Relaxed point defects in InGaAuAgO4 (P2/m)

Each is one defect in a periodic cell, named by the atoms that it adds and removes. Nearby atoms may have rearranged, and its site needn't be the most stable one. Unless it was free, the lattice is the bulk crystal's, which may come from another functional.

One interstitial Ga atom (Ag8Au8Ga9In8O32, charge +2, atomic moments summing to 0.9 μB), loosely relaxed in r2SCAN:
65
Lattice="-3.6268 6.3231 -6.2078 -3.6268 -6.3231 -6.2078 -10.8837 0 -0.0059" pbc="T T T"
In -18.107 -0.002 -12.387
In -12.684 0.005 -12.355
O -16.184 -0.004 -11.354
O -10.712 0.046 -11.343
Ag -13.537 -1.544 -9.358
Au -10.9 -3.173 -9.3
Ag -8.206 -1.766 -9.322
Au -16.226 -0.051 -9.311
Au -10.834 0.012 -9.299
Ag -13.607 1.592 -9.311
Au -10.934 3.15 -9.322
Ag -7.934 0.907 -9.187
O -11.018 -3.159 -7.258
O -5.576 -3.158 -7.327
O -13.427 -1.503 -7.254
O -10.965 -0.003 -7.257
O -5.495 -0.043 -7.254
O -10.99 3.164 -7.292
O -5.566 3.165 -7.289
O -13.425 -4.819 -7.25
O -8.039 -4.742 -7.22
O -8.039 -1.576 -7.22
O -13.446 1.568 -7.228
O -13.446 4.756 -7.226
O -7.988 1.556 -7.132
O -7.985 4.771 -7.136
In -14.45 -3.161 -6.554
Ga -6.359 -4.754 -6.279
Ga -6.358 -1.568 -6.281
In -14.501 3.161 -6.281
Ga -11.774 -4.746 -6.201
In -9.086 -3.159 -6.227
Ga -11.773 -1.575 -6.201
In -14.479 0.002 -6.182
Ga -11.771 1.584 -6.231
Ga -6.329 1.586 -6.173
In -9.041 3.165 -6.234
Ga -11.771 4.741 -6.232
Ga -6.33 4.739 -6.173
In -9.057 -0.005 -6.143
O -10.11 -4.725 -5.191
O -4.667 -4.588 -5.215
O -12.65 -3.161 -5.205
O -7.125 -3.163 -5.175
O -4.665 -1.735 -5.213
O -10.11 -1.598 -5.188
O -10.111 1.602 -5.227
O -4.646 1.578 -5.22
O -12.578 3.159 -5.199
O -10.111 4.724 -5.229
O -4.647 4.743 -5.218
O -12.559 0.001 -5.146
O -7.083 -0.049 -5.136
O -7.112 3.16 -5.124
Ga -4.908 -3.163 -3.909
Au -12.698 3.162 -3.172
Au -1.946 -3.158 -3.148
Ag -9.985 -1.595 -3.1
Au -7.203 -0.034 -3.093
Au -12.601 0.05 -3.102
Ag -9.916 1.54 -3.147
Ag -4.588 1.77 -3.116
Ag -4.326 -0.9 -2.986
O -7.339 0.009 -1.053
O -1.868 0.049 -1.044

One interstitial Au atom (Ag8Au9Ga8In8O32, charge +1), loosely relaxed in r2SCAN:
65
Lattice="-3.6268 6.3231 -6.2078 -3.6268 -6.3231 -6.2078 -10.8837 0 -0.0059" pbc="T T T"
O -16.226 0.023 -11.362
O -10.766 0.01 -11.374
Au -13.608 2.889 -9.447
Ag -13.618 -2.102 -9.335
Ag -8.17 -1.588 -9.333
Au -10.83 0.006 -9.336
Au -5.505 -0.001 -9.32
Ag -8.17 1.615 -9.329
Ag -13.606 0.407 -9.236
O -11.01 -3.141 -7.285
O -5.57 -3.146 -7.284
O -11.004 0.026 -7.3
O -5.575 0.014 -7.279
O -11 3.18 -7.292
O -5.581 3.183 -7.292
O -13.48 -4.724 -7.224
O -8.032 -4.721 -7.216
O -13.48 -1.566 -7.226
O -8.029 -1.57 -7.227
O -13.47 1.576 -7.207
O -8.025 1.604 -7.235
O -13.47 4.79 -7.212
O -8.025 4.762 -7.224
In -9.071 0.023 -6.259
In -14.521 3.18 -6.26
In -3.647 -6.303 -6.189
Ga -11.803 -4.727 -6.229
Ga -6.36 -4.724 -6.229
In -9.08 -3.14 -6.226
In -3.647 -3.142 -6.211
Ga -11.803 -1.559 -6.235
Ga -6.362 -1.561 -6.227
In -3.648 0.014 -6.183
Ga -11.803 1.6 -6.225
Ga -6.359 1.6 -6.219
In -9.074 3.181 -6.242
Ga -11.801 4.764 -6.224
Ga -6.356 4.759 -6.224
O -10.139 -4.747 -5.236
O -4.692 -4.719 -5.215
O -12.601 -3.144 -5.167
O -7.14 -3.141 -5.163
O -4.697 -1.567 -5.218
O -10.134 -1.529 -5.247
O -12.594 0.011 -5.161
O -7.153 0.022 -5.168
O -10.122 1.598 -5.231
O -4.692 1.611 -5.23
O -12.596 3.178 -5.174
O -7.153 3.175 -5.166
O -4.689 4.746 -5.23
O -10.129 4.751 -5.23
Au -7.227 -3.135 -3.122
Au -1.868 -3.144 -3.124
Ag -4.554 -1.573 -3.117
Ag -10.034 -0.913 -3.111
Au -7.245 0.031 -3.124
Au -1.872 0.03 -3.114
Ag -9.963 1.645 -3.125
Ag -4.554 1.607 -3.119
Au -7.239 3.173 -3.12
Au -1.86 3.162 -3.124
O -7.379 0.018 -1.079
O -1.943 0.028 -1.071
In -5.446 0.014 -0.027

One interstitial In atom (Ag8Au8Ga8In9O32, charge +3), loosely relaxed in r2SCAN:
65
Lattice="-3.6268 6.3231 -6.2078 -3.6268 -6.3231 -6.2078 -10.8837 0 -0.0059" pbc="T T T"
In -18.108 -0.007 -12.407
In -12.687 0.004 -12.388
O -16.189 -0.009 -11.359
O -10.737 0.018 -11.363
Ag -13.56 -1.542 -9.352
Au -10.91 -3.155 -9.31
Ag -8.125 -1.871 -9.329
Au -16.244 -0.047 -9.316
Au -10.864 -0.012 -9.317
Ag -13.594 1.581 -9.319
Au -10.931 3.155 -9.309
Ag -8.065 0.671 -9.195
O -11.018 -3.154 -7.26
O -5.573 -3.158 -7.299
O -10.974 -0.007 -7.275
O -5.511 -0.031 -7.259
O -10.98 3.164 -7.294
O -5.551 3.168 -7.314
O -13.431 -4.802 -7.246
O -8.031 -4.734 -7.222
O -8.025 -1.584 -7.219
O -13.434 -1.514 -7.249
O -13.444 1.577 -7.243
O -8.005 1.6 -7.221
O -13.441 4.747 -7.242
O -8.001 4.732 -7.211
In -14.467 -3.159 -6.512
Ga -6.35 -4.747 -6.251
In -14.488 3.163 -6.265
Ga -11.776 -4.751 -6.212
In -9.086 -3.159 -6.215
Ga -11.777 -1.568 -6.211
Ga -6.348 -1.573 -6.241
In -14.482 0.01 -6.197
In -9.059 0 -6.182
Ga -11.772 1.579 -6.23
Ga -6.336 1.585 -6.216
In -9.05 3.164 -6.181
Ga -11.773 4.747 -6.231
Ga -6.335 4.742 -6.203
O -10.115 -4.729 -5.19
O -4.647 -4.64 -5.188
O -12.645 -3.159 -5.186
O -4.644 -1.682 -5.181
O -10.112 -1.588 -5.189
O -12.56 0.01 -5.15
O -7.11 -0.016 -5.157
O -10.106 1.583 -5.229
O -4.659 1.587 -5.229
O -12.565 3.158 -5.19
O -10.109 4.743 -5.23
O -4.654 4.736 -5.224
O -7.133 -3.164 -5.141
O -7.118 3.162 -5.149
In -4.664 -3.173 -3.595
Au -12.679 3.153 -3.155
Au -1.891 -3.154 -3.147
Ag -9.977 -1.579 -3.11
Au -7.23 0.004 -3.109
Au -12.605 0.051 -3.107
Ag -9.928 1.546 -3.142
Ag -4.651 1.833 -3.12
Ag -4.4 -0.702 -2.991
O -7.346 0.013 -1.069
O -1.882 0.038 -1.049

One interstitial In atom (Ag8Au8Ga8In9O32, charge +1), loosely relaxed in r2SCAN:
65
Lattice="-3.6268 6.3231 -6.2078 -3.6268 -6.3231 -6.2078 -10.8837 0 -0.0059" pbc="T T T"
In -12.701 0.004 -12.395
In -7.267 -0.004 -12.405
O -16.196 0.025 -11.386
O -10.742 -0.014 -11.385
Ag -13.75 -1.825 -9.355
Ag -8.108 -1.57 -9.371
Au -10.716 -0.076 -9.341
Au -16.296 0.013 -9.338
Ag -8.212 1.561 -9.343
Ag -13.277 0.719 -9.23
O -8.007 -4.799 -7.263
O -13.497 -4.748 -7.263
O -11.042 -3.159 -7.342
O -5.578 -3.161 -7.302
O -13.502 -1.571 -7.262
O -8.008 -1.533 -7.271
O -10.971 -0.024 -7.305
O -5.55 0.007 -7.29
O -11.023 3.161 -7.313
O -5.633 3.16 -7.284
O -13.467 1.562 -7.184
O -8.047 1.553 -7.242
O -13.467 4.758 -7.199
O -8.048 4.769 -7.237
In -9.049 -3.164 -6.452
Ga -11.813 -4.751 -6.289
Ga -11.812 -1.577 -6.293
In -14.532 3.161 -6.268
In -9.088 3.16 -6.306
Ga -6.351 -4.747 -6.246
In -3.657 -3.163 -6.25
Ga -6.353 -1.578 -6.244
In -9.073 -0.01 -6.2
In -3.642 0.002 -6.184
Ga -11.804 1.587 -6.223
Ga -6.369 1.583 -6.244
Ga -11.806 4.737 -6.234
Ga -6.37 4.736 -6.247
O -10.128 -4.664 -5.276
O -10.125 -1.664 -5.275
O -4.691 -4.739 -5.24
O -12.626 -3.167 -5.211
O -7.178 -3.163 -5.23
O -4.693 -1.591 -5.233
O -12.562 -0.038 -5.18
O -7.125 0.006 -5.179
O -10.13 1.59 -5.25
O -4.699 1.6 -5.24
O -12.603 3.158 -5.17
O -7.186 3.158 -5.2
O -10.135 4.723 -5.25
O -4.697 4.723 -5.248
In -10.334 -3.174 -3.551
Au -7.305 -3.162 -3.17
Ag -4.508 1.562 -3.154
Au -7.302 3.163 -3.174
Au -2.091 -3.166 -3.134
Ag -4.59 -1.563 -3.127
Ag -9.729 -0.713 -3.056
Au -12.672 -0.029 -3.135
Au -7.118 0.055 -3.133
Ag -10.095 1.85 -3.149
Au -1.878 3.149 -3.134
O -7.345 0.022 -1.094
O -1.926 -0.007 -1.092

One interstitial In atom (Ag8Au8Ga8In9O32, charge +2, atomic moments summing to 0.9 μB), loosely relaxed in r2SCAN:
65
Lattice="-3.6268 6.3231 -6.2078 -3.6268 -6.3231 -6.2078 -10.8837 0 -0.0059" pbc="T T T"
In -18.11 0.001 -12.404
In -12.685 0.001 -12.381
O -16.183 -0.006 -11.364
O -10.73 0.026 -11.358
Ag -13.556 -1.551 -9.352
Au -10.908 -3.15 -9.312
Ag -8.163 -1.859 -9.331
Au -16.227 -0.028 -9.32
Au -10.857 0.009 -9.312
Ag -13.611 1.582 -9.32
Ag -8.015 0.675 -9.183
O -11.004 -3.156 -7.269
O -5.571 -3.161 -7.309
O -13.429 -1.526 -7.253
O -10.971 -0.003 -7.271
O -5.512 -0.025 -7.266
O -11.008 3.162 -7.281
O -5.548 3.165 -7.295
O -13.426 -4.794 -7.25
O -8.03 -4.742 -7.227
O -8.026 -1.578 -7.224
O -13.451 1.569 -7.233
O -8.002 1.579 -7.174
O -7.999 4.747 -7.174
O -13.45 4.754 -7.23
In -14.465 -3.161 -6.486
Ga -6.346 -4.748 -6.255
Ga -6.345 -1.577 -6.252
In -14.497 3.161 -6.271
Ga -11.772 -4.746 -6.218
In -9.077 -3.16 -6.219
Ga -11.772 -1.575 -6.217
In -14.484 0 -6.198
In -9.058 0 -6.168
Ga -11.777 1.581 -6.229
Ga -6.334 1.583 -6.206
In -9.054 3.163 -6.205
Ga -11.779 4.741 -6.228
Ga -6.334 4.74 -6.198
O -10.11 -4.733 -5.203
O -4.65 -4.653 -5.22
O -12.617 -3.161 -5.201
O -7.144 -3.166 -5.164
O -4.648 -1.671 -5.218
O -10.108 -1.59 -5.199
O -12.555 0.004 -5.157
O -7.102 -0.033 -5.15
O -10.112 1.59 -5.225
O -4.657 1.581 -5.227
O -12.58 3.157 -5.187
O -10.114 4.734 -5.228
O -4.653 4.738 -5.223
O -7.121 3.16 -5.142
In -4.709 -3.169 -3.594
Au -12.695 3.163 -3.156
Au -7.365 -3.163 -3.108
Au -1.871 -3.151 -3.144
Ag -9.982 -1.58 -3.108
Au -12.586 0.049 -3.112
Au -7.225 -0.011 -3.105
Ag -9.926 1.556 -3.142
Ag -4.657 1.837 -3.122
Ag -4.354 -0.689 -2.984
O -7.345 0.005 -1.065
O -1.881 0.03 -1.057

O in place of one Ag atom (Ag7Au8Ga8In8O33, charge +1, atomic moments summing to 1.9 μB), loosely relaxed in r2SCAN:
64
Lattice="-3.6268 6.3231 -6.2078 -3.6268 -6.3231 -6.2078 -10.8837 0 -0.0059" pbc="T T T"
In -7.284 0.021 -12.367
O -16.205 -0.016 -11.37
O -10.786 -0.032 -11.366
Ag -13.62 -1.594 -9.31
Ag -8.199 -1.541 -9.329
Au -16.284 -0.021 -9.321
Au -10.913 -0.036 -9.337
Ag -13.626 1.555 -9.331
Au -5.451 3.129 -9.297
O -7.77 1.829 -8.714
O -10.997 -3.16 -7.283
O -5.579 -3.12 -7.299
O -10.997 -0.001 -7.297
O -5.552 0.023 -7.266
O -7.964 1.649 -7.35
O -5.559 3.132 -7.26
O -11.001 3.165 -7.295
O -13.465 -4.75 -7.225
O -8.009 -4.741 -7.193
O -13.474 -1.614 -7.197
O -8.041 -1.547 -7.233
O -13.47 1.574 -7.237
O -8.035 4.734 -7.221
O -13.484 4.758 -7.212
Ga -6.348 -1.579 -6.257
Ga -11.809 -4.751 -6.229
Ga -6.335 -4.74 -6.195
In -9.071 -3.165 -6.221
In -3.664 -3.192 -6.168
Ga -11.809 -1.611 -6.209
In -14.493 -0.017 -6.216
In -9.103 -0.031 -6.225
Ga -11.787 1.581 -6.246
Ga -6.272 1.577 -6.164
In -14.494 3.167 -6.211
In -9.099 3.203 -6.215
Ga -6.35 4.741 -6.242
Ga -11.805 4.755 -6.23
O -10.071 1.574 -5.266
O -10.134 -4.746 -5.221
O -4.714 -4.746 -5.24
O -7.16 -3.127 -5.169
O -10.135 -1.6 -5.208
O -4.706 -1.56 -5.216
O -12.557 -0.001 -5.169
O -7.183 0.07 -5.203
O -4.62 1.576 -5.19
O -12.56 3.141 -5.176
O -7.166 3.102 -5.182
O -4.695 4.717 -5.211
O -10.137 4.76 -5.217
O -12.602 -3.183 -5.141
Au -7.294 -3.153 -3.133
Ag -10.001 -1.605 -3.103
Ag -4.599 -1.632 -3.117
Au -12.686 -0.051 -3.123
Au -7.281 0.03 -3.142
Ag -9.995 1.569 -3.124
Ag -4.486 1.556 -3.088
Au -7.27 3.122 -3.125
Au -12.693 3.162 -3.131
O -7.366 0.005 -1.097
O -1.945 -0.05 -1.086
In -5.447 0.006 -0.015

O in place of one Ag atom (Ag7Au8Ga8In8O33, charge -1), loosely relaxed in r2SCAN:
64
Lattice="-3.6268 6.3231 -6.2078 -3.6268 -6.3231 -6.2078 -10.8837 0 -0.0059" pbc="T T T"
In -18.117 -0.014 -12.392
O -16.188 -0.002 -11.361
O -10.776 0.014 -11.374
O -8.282 1.576 -9.89
Au -10.875 -3.14 -9.323
Ag -13.588 -1.57 -9.329
Ag -8.153 -1.399 -9.316
Au -16.294 -0.001 -9.312
Au -10.913 0.023 -9.326
Ag -13.6 1.579 -9.313
Au -10.907 3.135 -9.325
Au -16.292 3.154 -9.315
O -11.005 -3.16 -7.276
O -11.019 0.009 -7.276
O -5.542 -0.017 -7.266
O -11.019 3.158 -7.277
O -5.542 3.185 -7.27
O -13.479 -4.742 -7.185
O -8.041 -4.741 -7.221
O -5.539 -3.194 -7.249
O -13.46 -1.576 -7.199
O -8.002 -1.594 -7.212
O -13.468 1.581 -7.186
O -8 1.582 -7.196
O -13.459 4.741 -7.199
O -8.004 4.758 -7.213
In -9.051 0.025 -6.279
In -9.052 3.138 -6.279
Ga -11.785 -4.741 -6.212
Ga -6.388 -4.742 -6.212
In -14.491 -3.145 -6.19
In -9.074 -3.149 -6.222
Ga -11.782 -1.566 -6.217
Ga -6.348 -1.585 -6.202
In -3.635 0 -6.197
Ga -11.79 1.581 -6.205
Ga -6.368 1.582 -6.247
In -3.636 3.162 -6.202
Ga -11.782 4.73 -6.218
Ga -6.347 4.748 -6.203
O -10.11 -4.741 -5.233
O -4.685 -4.74 -5.198
O -12.56 -3.16 -5.156
O -7.148 -3.176 -5.166
O -10.104 -1.552 -5.248
O -4.676 -1.593 -5.218
O -10.123 1.582 -5.225
O -4.7 1.583 -5.23
O -7.131 3.194 -5.152
O -10.105 4.717 -5.248
O -4.673 4.755 -5.218
O -12.59 -0.002 -5.142
O -7.131 -0.031 -5.149
O -12.59 3.163 -5.144
Ag -4.525 -1.767 -3.108
Ag -9.95 -1.589 -3.121
Au -7.249 -0.022 -3.113
Au -1.812 0.001 -3.089
Ag -9.97 1.58 -3.111
Ag -4.569 1.585 -3.121
Au -1.814 3.149 -3.092
O -7.381 0.004 -1.068
O -1.91 0.036 -1.039
In -5.448 -0.009 -0.017

O in place of one Ga atom (Ag8Au8Ga7In8O33, charge +1), loosely relaxed in r2SCAN:
64
Lattice="-3.6268 6.3231 -6.2078 -3.6268 -6.3231 -6.2078 -10.8837 0 -0.0059" pbc="T T T"
In -7.233 -0.054 -12.319
O -10.728 0.024 -11.369
O -16.327 -0.329 -11.248
Au -10.867 -2.953 -9.358
Ag -13.64 -1.566 -9.319
Ag -8.163 -1.635 -9.288
Au -5.484 -0.173 -9.272
Au -10.88 0.058 -9.328
Ag -13.601 1.591 -9.271
Ag -8.083 1.586 -9.327
Au -10.869 3.098 -9.33
O -10.929 -2.858 -7.389
O -13.346 -4.737 -7.273
O -5.501 -3.195 -7.264
O -11.017 0.058 -7.282
O -11.009 3.091 -7.29
O -8.039 -4.744 -7.232
O -13.501 -1.568 -7.231
O -8.026 -1.635 -7.195
O -5.566 -0.006 -7.25
O -13.503 1.581 -7.21
O -8.012 1.585 -7.242
O -5.56 3.166 -7.231
O -13.498 4.737 -7.235
O -8.012 4.783 -7.186
O -12.192 -4.726 -6.564
In -9.075 -0.014 -6.263
In -9.072 3.177 -6.253
In -9.147 -6.296 -6.192
Ga -6.354 -4.742 -6.227
In -9.152 -3.198 -6.187
Ga -6.364 -1.595 -6.205
Ga -11.805 -1.547 -6.2
In -3.642 0.005 -6.19
Ga -11.786 1.581 -6.206
Ga -6.358 1.58 -6.204
In -3.634 3.156 -6.186
Ga -11.791 4.717 -6.218
Ga -6.362 4.754 -6.193
In -3.608 -3.102 -6.116
O -4.591 -4.736 -5.219
O -7.107 -3.185 -5.161
O -10.114 -1.542 -5.196
O -4.719 -1.546 -5.183
O -7.165 -0.004 -5.188
O -10.068 1.579 -5.225
O -4.698 1.579 -5.18
O -12.578 3.096 -5.153
O -7.159 3.166 -5.166
O -10.118 4.699 -5.192
O -4.708 4.709 -5.175
O -9.901 -4.748 -5.06
O -12.585 0.077 -5.147
O -12.728 -2.789 -5.018
Au -7.218 -0.229 -3.17
Ag -9.692 1.585 -3.163
Ag -9.992 -1.581 -3.114
Ag -4.531 -1.543 -3.08
Au -12.647 0.062 -3.102
Ag -4.583 1.561 -3.095
Au -12.648 3.086 -3.106
Au -1.867 -2.974 -3.044
O -7.255 -0.346 -1.2
O -1.865 0.029 -1.051

O in place of one Ga atom (Ag8Au8Ga7In8O33, charge -1), loosely relaxed in r2SCAN:
64
Lattice="-3.6268 6.3231 -6.2078 -3.6268 -6.3231 -6.2078 -10.8837 0 -0.0059" pbc="T T T"
O -10.796 -0.027 -11.361
O -15.981 0.042 -11.319
Au -10.857 -3.067 -9.321
Au -5.452 -3.131 -9.312
Ag -13.624 -1.612 -9.327
Ag -8.154 -1.553 -9.315
Au -10.904 -0.007 -9.312
Au -16.257 0.098 -9.291
Ag -8.149 1.573 -9.33
Au -10.896 3.069 -9.348
Ag -13.48 1.589 -9.247
O -13.609 -4.747 -7.269
O -5.584 -3.177 -7.271
O -10.937 -2.887 -7.335
O -11.014 0.035 -7.262
O -5.557 0.018 -7.274
O -10.981 3.01 -7.298
O -8.088 -4.755 -7.18
O -8.039 -1.624 -7.206
O -13.502 -1.536 -7.246
O -13.495 1.602 -7.175
O -8.015 1.563 -7.234
O -5.528 3.154 -7.213
O -7.998 4.699 -7.198
O -13.45 4.751 -7.159
Ga -11.698 4.596 -6.383
Ga -6.396 -4.734 -6.196
In -14.458 -3.176 -6.199
In -9.2 -3.206 -6.215
Ga -11.813 -1.593 -6.211
Ga -6.375 -1.623 -6.242
In -9.081 -0.035 -6.241
In -3.638 -0.018 -6.177
Ga -11.783 1.544 -6.191
Ga -6.345 1.57 -6.211
In -9.039 3.124 -6.206
Ga -6.366 4.735 -6.184
In -9.129 6.282 -6.248
In -3.624 3.16 -6.136
O -11.884 -5.152 -5.663
O -4.695 -4.762 -5.215
O -7.199 -3.199 -5.176
O -10.113 -1.572 -5.171
O -4.735 -1.602 -5.24
O -7.148 0.005 -5.221
O -10.078 1.556 -5.204
O -4.681 1.565 -5.187
O -7.118 3.133 -5.151
O -12.559 3.178 -5.159
O -10.119 4.668 -5.212
O -4.65 4.801 -5.229
O -10.065 -4.842 -5.064
O -12.597 0.1 -5.147
O -12.79 -2.711 -5.005
Au -7.198 -0.173 -3.205
Ag -9.974 -1.563 -3.078
Ag -4.548 -1.609 -3.115
Au -1.869 0.078 -3.111
Ag -9.898 1.566 -3.111
Ag -4.603 1.577 -3.08
Au -1.85 -2.985 -3.035
O -7.164 -0.464 -1.245
O -2.014 0.012 -1.072
In -10.953 0.029 -0.15

O in place of one Ga atom (Ag8Au8Ga7In8O33, charge -3), loosely relaxed in r2SCAN:
64
Lattice="-3.6268 6.3231 -6.2078 -3.6268 -6.3231 -6.2078 -10.8837 0 -0.0059" pbc="T T T"
In -12.764 0.032 -12.378
In -18.016 0.007 -12.339
O -10.738 0.003 -11.364
O -16.323 -0.474 -11.171
Au -10.843 -3.05 -9.329
Ag -13.585 -1.612 -9.303
Ag -8.13 -1.616 -9.289
Au -10.861 0.034 -9.328
Ag -13.624 1.581 -9.269
Ag -8.051 1.579 -9.339
Au -10.864 3.127 -9.325
Au -5.43 -0.165 -9.216
O -14.142 -4.741 -7.698
O -10.83 -2.799 -7.354
O -11.008 0.056 -7.291
O -11.01 3.113 -7.287
O -8.002 -4.74 -7.192
O -5.531 -3.144 -7.232
O -13.464 -1.551 -7.208
O -7.977 -1.617 -7.188
O -5.523 0.013 -7.188
O -13.499 1.583 -7.191
O -7.95 1.581 -7.249
O -5.521 3.152 -7.185
O -13.463 4.714 -7.206
O -7.975 4.778 -7.187
O -12.99 -4.738 -6.667
In -9.04 -0.021 -6.314
In -9.037 3.18 -6.312
Ga -6.316 -4.742 -6.224
In -9.14 -3.195 -6.169
Ga -11.761 -1.569 -6.193
Ga -6.325 -1.601 -6.183
Ga -11.775 1.581 -6.241
Ga -6.323 1.581 -6.171
Ga -11.756 4.73 -6.199
Ga -6.32 4.765 -6.186
In -14.394 -3.164 -6.133
In -3.598 -0.011 -6.148
In -3.596 3.173 -6.143
O -10.029 1.58 -5.373
O -4.648 -4.743 -5.209
O -7.112 -3.165 -5.154
O -4.675 -1.583 -5.179
O -10.061 -1.501 -5.188
O -7.147 0.015 -5.166
O -12.544 0.095 -5.152
O -4.656 1.579 -5.159
O -7.144 3.144 -5.167
O -10.06 4.661 -5.189
O -4.672 4.746 -5.18
O -9.926 -4.744 -5.08
O -12.546 3.058 -5.147
O -12.701 -2.693 -4.962
Ag -9.76 1.57 -3.349
Ag -9.955 -1.555 -3.094
Ag -4.505 -1.542 -3.082
Au -7.215 -0.112 -3.121
Au -12.673 0.047 -3.089
Ag -4.554 1.582 -3.062
Au -12.677 3.108 -3.086
Au -1.806 -3.006 -3.005
O -7.202 -0.356 -1.147
O -1.903 -0.016 -1.027

O in place of one Ga atom (Ag8Au8Ga7In8O33, charge -2, atomic moments summing to 0.9 μB), loosely relaxed in r2SCAN:
64
Lattice="-3.6268 6.3231 -6.2078 -3.6268 -6.3231 -6.2078 -10.8837 0 -0.0059" pbc="T T T"
In -12.768 0.033 -12.38
In -18.023 -0.005 -12.328
O -10.74 0.007 -11.36
O -16.322 -0.486 -11.169
Au -10.847 -3.025 -9.331
Ag -13.584 -1.604 -9.305
Ag -8.14 -1.621 -9.288
Au -10.88 0.041 -9.329
Ag -13.628 1.577 -9.27
Ag -8.039 1.587 -9.341
Au -10.867 3.114 -9.328
Au -5.429 -0.203 -9.214
O -14.078 -4.743 -7.684
O -10.848 -2.81 -7.357
O -11.01 0.055 -7.292
O -7.947 1.58 -7.258
O -11.011 3.107 -7.292
O -8.007 -4.741 -7.196
O -5.521 -3.155 -7.24
O -13.464 -1.551 -7.207
O -7.981 -1.623 -7.191
O -5.524 0 -7.192
O -13.501 1.581 -7.201
O -5.525 3.16 -7.189
O -13.467 4.716 -7.212
O -7.979 4.784 -7.191
O -12.959 -4.743 -6.651
In -9.035 -0.021 -6.313
In -9.036 3.181 -6.315
Ga -6.318 -4.742 -6.22
In -9.141 -3.197 -6.171
Ga -11.761 -1.56 -6.196
Ga -6.328 -1.604 -6.184
Ga -11.774 1.58 -6.242
Ga -6.325 1.58 -6.172
Ga -11.756 4.721 -6.206
Ga -6.327 4.764 -6.186
In -14.399 -3.156 -6.125
In -3.601 -0.007 -6.147
In -3.602 3.167 -6.149
O -10.025 1.579 -5.364
O -4.633 -4.744 -5.208
O -7.11 -3.172 -5.154
O -4.679 -1.583 -5.178
O -10.063 -1.503 -5.186
O -7.146 0.012 -5.167
O -4.662 1.58 -5.158
O -7.145 3.152 -5.164
O -10.065 4.661 -5.191
O -4.676 4.742 -5.177
O -9.935 -4.743 -5.071
O -12.547 0.102 -5.143
O -12.548 3.053 -5.145
O -12.7 -2.687 -4.959
Ag -9.74 1.589 -3.343
Ag -9.944 -1.549 -3.098
Ag -4.518 -1.543 -3.081
Au -7.222 -0.125 -3.125
Au -12.667 0.072 -3.085
Ag -4.572 1.571 -3.063
Au -12.661 3.095 -3.089
Au -1.804 -2.964 -3.003
O -7.216 -0.348 -1.151
O -1.897 -0.006 -1.028

O in place of one Au atom (Ag8Au7Ga8In8O33, charge +1, atomic moments summing to 1.8 μB), loosely relaxed in r2SCAN:
64
Lattice="-3.6268 6.3231 -6.2078 -3.6268 -6.3231 -6.2078 -10.8837 0 -0.0059" pbc="T T T"
In -18.089 -0.002 -12.383
O -16.179 -0.003 -11.468
O -10.757 -0.009 -11.357
Au -10.874 -3.143 -9.305
Ag -13.631 -1.587 -9.331
Ag -8.098 -1.581 -9.317
Au -10.868 -0.015 -9.317
Ag -13.586 1.566 -9.334
Ag -8.138 1.588 -9.32
Au -10.892 3.152 -9.298
O -5.739 0.004 -8.688
O -13.475 -4.717 -7.257
O -11 -3.164 -7.271
O -5.569 -3.163 -7.277
O -10.995 -0.002 -7.279
O -5.587 0.055 -7.343
O -11.013 3.17 -7.265
O -5.569 3.168 -7.282
O -13.478 4.715 -7.26
O -8.004 -4.745 -7.215
O -13.467 -1.567 -7.229
O -7.991 -1.586 -7.214
O -13.469 1.558 -7.246
O -8.022 1.595 -7.211
O -8.006 4.742 -7.212
In -14.513 3.162 -6.255
Ga -11.814 -4.803 -6.197
Ga -6.338 -4.772 -6.213
In -14.507 -3.166 -6.25
In -9.082 -3.181 -6.238
Ga -11.78 -1.601 -6.224
In -14.455 -0.008 -6.177
In -9.065 0.002 -6.235
Ga -11.78 1.596 -6.227
Ga -6.396 1.664 -6.168
In -9.089 3.179 -6.231
Ga -11.816 4.8 -6.199
Ga -6.336 4.762 -6.215
Ga -6.394 -1.684 -6.123
O -4.689 -1.563 -5.257
O -4.689 1.553 -5.27
O -10.108 -4.747 -5.202
O -4.672 -4.729 -5.217
O -12.587 -3.158 -5.162
O -10.098 -1.583 -5.233
O -7.107 -0.004 -5.2
O -10.107 1.579 -5.228
O -12.605 3.133 -5.157
O -10.12 4.746 -5.215
O -4.663 4.727 -5.207
O -7.159 -3.19 -5.133
O -12.557 -0.005 -5.149
O -7.15 3.179 -5.138
Au -12.703 -3.151 -3.124
Ag -9.958 -1.575 -3.136
Ag -4.534 -1.592 -3.122
Au -12.672 -0.018 -3.101
Au -7.193 0.007 -3.149
Ag -9.953 1.588 -3.134
Ag -4.545 1.571 -3.131
Au -1.829 3.111 -3.113
O -7.307 0.015 -1.125
O -1.904 -0.004 -1.053
In -5.436 -0.002 -0.014
